Relaxed structures from a DFT study of gaseous SiMe3(CH2Ph); name: (benzyl)trimethylsilane

They can include metastable forms and fragments. An ion may have rearranged or come apart. Learned potentials proposed many of the starting structures.

The neutral form of SiMe3(CH2Ph) (10 C, 16 H and 1 Si atoms, singlet), relaxed in ωB97X-D3(BJ):
27
pbc="F F F"
Si 0.971 -0.838 1
C -0.58 -1.039 2.027
H -0.619 -2.042 2.483
H -1.482 -0.913 1.407
H -0.621 -0.297 2.841
C 2.488 -1.057 2.079
H 2.505 -0.318 2.896
H 3.414 -0.935 1.493
H 2.508 -2.061 2.534
C 0.981 -2.1 -0.383
H 0.975 -3.124 0.024
H 0.095 -1.984 -1.027
H 1.877 -1.995 -1.016
C -1.375 1.672 -0.1
C -2.497 1.857 -0.908
C -2.449 1.532 -2.265
C -1.266 1.024 -2.804
C -0.146 0.84 -1.992
C -0.18 1.159 -0.627
C 1.01 0.9 0.26
H -1.423 1.93 0.963
H -3.417 2.261 -0.473
H -3.328 1.679 -2.9
H -1.213 0.769 -3.867
H 0.778 0.441 -2.425
H 1.043 1.627 1.088
H 1.949 1.013 -0.307

The cation of SiMe3(CH2Ph) (10 C, 16 H and 1 Si atoms, charge +1, doublet), relaxed in ωB97X-D3(BJ):
27
pbc="F F F"
Si 0.917 -0.912 0.994
C -0.647 -0.995 1.985
H -0.677 -1.965 2.508
H -1.546 -0.932 1.353
H -0.694 -0.208 2.753
C 2.454 -0.99 2.024
H 2.451 -0.238 2.828
H 3.364 -0.857 1.419
H 2.51 -1.986 2.497
C 0.934 -2.068 -0.455
H 0.997 -3.102 -0.076
H 0.018 -1.993 -1.061
H 1.807 -1.905 -1.106
C -1.345 1.659 -0.029
C -2.456 1.816 -0.824
C -2.396 1.466 -2.193
C -1.205 0.959 -2.762
C -0.087 0.798 -1.977
C -0.116 1.156 -0.583
C 1.035 0.977 0.239
H -1.374 1.928 1.03
H -3.384 2.214 -0.406
H -3.283 1.59 -2.821
H -1.178 0.7 -3.823
H 0.843 0.411 -2.402
H 1.06 1.559 1.171
H 1.999 0.919 -0.283

The neutral form of SiMe2(CH2Ph) (9 C, 13 H and 1 Si atoms, doublet), relaxed in ωB97X-D3(BJ):
23
pbc="F F F"
Si 1.069 0.591 1.866
C 2.552 -0.008 0.881
H 2.859 -1.021 1.184
H 3.413 0.665 1.02
H 2.304 -0.031 -0.194
C 0.566 2.307 1.292
H 1.386 3.027 1.44
H -0.315 2.676 1.839
H 0.318 2.286 0.217
C -1.701 0.2 -0.352
C -2.012 0.172 -1.712
C -1.393 -0.752 -2.557
C -0.462 -1.647 -2.026
C -0.153 -1.616 -0.666
C -0.767 -0.692 0.195
C -0.382 -0.615 1.65
H -2.192 0.928 0.302
H -2.747 0.876 -2.115
H -1.637 -0.776 -3.622
H 0.026 -2.379 -2.676
H 0.579 -2.321 -0.259
H -0.083 -1.604 2.03
H -1.228 -0.267 2.263

The cation of SiMe2(CH2Ph) (9 C, 13 H and 1 Si atoms, charge +1, singlet), relaxed in ωB97X-D3(BJ):
23
pbc="F F F"
Si 0.796 0.49 1.135
C 2.474 -0.068 0.646
H 2.612 -1.152 0.755
H 3.206 0.445 1.294
H 2.696 0.224 -0.392
C 0.465 2.293 1.075
H 1.2 2.795 1.728
H -0.543 2.555 1.421
H 0.613 2.684 0.056
C -1.677 0.219 -0.231
C -1.927 0.233 -1.601
C -1.281 -0.682 -2.438
C -0.383 -1.614 -1.908
C -0.127 -1.633 -0.54
C -0.778 -0.722 0.327
C -0.425 -0.674 1.82
H -2.197 0.922 0.425
H -2.636 0.953 -2.016
H -1.483 -0.672 -3.512
H 0.112 -2.335 -2.563
H 0.562 -2.374 -0.124
H -0.052 -1.63 2.203
H -1.226 -0.258 2.439

The anion of SiMe2(CH2Ph) (9 C, 13 H and 1 Si atoms, charge -1, singlet), relaxed in ωB97X-D3(BJ):
23
pbc="F F F"
Si 1.129 0.594 2.151
C 2.446 -0.008 0.854
H 2.785 -1.038 1.072
H 3.337 0.642 0.925
H 2.089 0.022 -0.193
C 0.562 2.208 1.229
H 1.359 2.968 1.319
H -0.344 2.641 1.693
H 0.358 2.059 0.152
C -1.668 0.227 -0.327
C -1.967 0.21 -1.69
C -1.347 -0.709 -2.543
C -0.419 -1.605 -2.002
C -0.125 -1.586 -0.638
C -0.741 -0.672 0.241
C -0.383 -0.614 1.682
H -2.155 0.958 0.325
H -2.693 0.925 -2.092
H -1.579 -0.723 -3.613
H 0.083 -2.331 -2.652
H 0.608 -2.29 -0.232
H -0.095 -1.611 2.055
H -1.239 -0.269 2.285
